Relaxed surfaces of InCu3O6 (R-3)

Miller indices refer to the conventional cell with roughly a = 6.9 Å, c = 8.0 Å. A slab's termination, or an adsorbate's site, needn't be the most stable one. Unless it was free, the lattice is the bulk crystal's, which may come from another functional.

A (10-11) slab (18 Cu, 6 In and 36 O atoms), relaxed in r2SCAN:
60
Lattice="6.5584 0 0 0 7.0653 0 0 0 28.7136" pbc="T T F"
O 2.914 0.982 7.238
O 1.76 1.599 7.571
O 1.191 5.87 7.683
Cu 2.952 6.248 7.691
O 4.741 6.095 7.769
In 6.349 0.254 7.926
O 6.177 2.101 8.716
O 3.017 4.753 8.798
Cu 4.704 5.231 9.46
Cu 1.459 5.471 9.532
Cu 1.335 1.865 9.564
Cu 4.622 2.26 9.63
O 6.258 6.106 9.923
O 2.924 2.448 10.119
O 4.667 4.254 11.024
O 1.302 0.716 11.123
O 5.56 1.976 11.192
O 2.232 5.458 11.165
Cu 2.733 0.001 11.993
In 6.007 0.013 11.961
In 2.761 3.556 11.982
Cu 6.07 3.559 11.99
O 3.303 1.619 12.735
O 0.031 5.178 12.719
O 4.185 6.351 12.825
O 0.923 2.885 12.9
O 5.783 1.281 13.706
O 2.512 4.789 13.729
Cu 0.85 1.766 14.357
Cu 4.129 1.766 14.357
Cu 0.85 5.299 14.357
Cu 4.129 5.299 14.357
O 2.475 2.251 15.007
O 5.746 5.809 14.984
O 0.777 0.648 15.814
O 4.073 4.247 15.889
O 4.955 1.914 15.979
O 1.668 5.419 15.994
Cu 5.525 3.532 16.72
Cu 2.188 7.039 16.723
In 5.497 7.042 16.732
In 2.252 3.52 16.753
O 2.699 1.557 17.521
O 6.026 5.139 17.549
O 0.398 2.816 17.591
O 3.591 6.344 17.69
O 5.334 1.085 18.594
O 2 4.492 18.79
Cu 3.636 1.272 19.083
Cu 0.365 1.668 19.15
Cu 0.241 5.127 19.182
Cu 3.555 5.367 19.254
O 5.242 5.845 19.916
O 2.081 1.431 19.998
In 1.91 3.278 20.788
O 3.518 4.503 20.945
Cu 5.306 4.35 21.022
O 0.509 4.728 21.031
O 6.498 1.934 21.142
O 5.344 2.55 21.476
